Relaxed crystal structures

HgGeS (Pmn21), relaxed in r2SCAN+rVV10:
{"group": "Pmn2_1", "cell": {"a": 4.053, "b": 12.379, "c": 5.856}, "sites": [["Ge", "2a", 0, 0.0821, 0], ["Ge", "2a", 0, 0.9285, 0.737], ["Hg", "2a", 0, 0.7777, 0.0237], ["S", "2a", 0, 0.2464, 0.8213], ["Hg", "2a", 0, 0.414, 0.0909], ["S", "2a", 0, 0.584, 0.8494]]}

CdGeS (Pmn21), relaxed in r2SCAN+rVV10:
{"group": "Pmn2_1", "cell": {"a": 4.038, "b": 12.31, "c": 5.837}, "sites": [["Ge", "2a", 0, 0.0755, 0], ["Ge", "2a", 0, 0.9204, 0.7398], ["Cd", "2a", 0, 0.7643, 0.0348], ["S", "2a", 0, 0.2439, 0.813], ["Cd", "2a", 0, 0.4119, 0.0725], ["S", "2a", 0, 0.5813, 0.8288]]}

CdSnS (Pmn21), relaxed in r2SCAN+rVV10:
{"group": "Pmn2_1", "cell": {"a": 4.347, "b": 12.779, "c": 6.078}, "sites": [["Sn", "2a", 0, 0.0926, 0], ["Sn", "2a", 0, 0.8998, 0.7804], ["Cd", "2a", 0, 0.7366, 0.0745], ["S", "2a", 0, 0.2707, 0.813], ["Cd", "2a", 0, 0.4213, 0.0989], ["S", "2a", 0, 0.5733, 0.8235]]}

HgGeS (Cmc21), relaxed in r2SCAN+rVV10:
{"group": "Cmc2_1", "cell": {"a": 4.024, "b": 21.669, "c": 6.715}, "sites": [["Ge", "4a", 0, 0.2202, 0.505], ["Ge", "4a", 0, 0.2308, 0.8706], ["Hg", "4a", 0, 0.1241, 0.0142], ["S", "4a", 0, 0.1175, 0.4242], ["Hg", "4a", 0, 0.4397, 0.0842], ["S", "4a", 0, 0.4495, 0.456]]}

CdGeS (Imm2), relaxed in r2SCAN+rVV10:
{"group": "Imm2", "cell": {"a": 4.051, "b": 37.074, "c": 5.804}, "sites": [["Ge", "2a", 0, 0, 0], ["Ge", "2b", 0, 0.5, 0.7457], ["Ge", "4d", 0, 0.0549, 0.7676], ["Ge", "4d", 0, 0.449, 0.0279], ["Cd", "4d", 0, 0.1071, 0.056], ["S", "4d", 0, 0.3933, 0.8343], ["S", "4d", 0, 0.1673, 0.8481], ["Cd", "4d", 0, 0.3369, 0.092], ["Cd", "4d", 0, 0.2238, 0.091], ["S", "4d", 0, 0.28, 0.8483]]}

HgGeS (Imm2), relaxed in r2SCAN+rVV10:
{"group": "Imm2", "cell": {"a": 4.021, "b": 12.389, "c": 6.001}, "sites": [["Ge", "2a", 0, 0, 0], ["Ge", "2b", 0, 0.5, 0.7261], ["S", "4d", 0, 0.1556, 0.7973], ["Hg", "4d", 0, 0.35, 1.0051]]}

HgGeS (Cmc21), relaxed in r2SCAN+rVV10:
{"group": "Cmc2_1", "cell": {"a": 12.353, "b": 7.17, "c": 6.743}, "sites": [["Ge", "4a", 0, 0.1764, 0.5], ["Ge", "4a", 0, 0.1348, 0.8591], ["S", "8b", 0.1523, 0.3396, 0.4215], ["Hg", "8b", 0.1539, 0.2856, 0.0388]]}
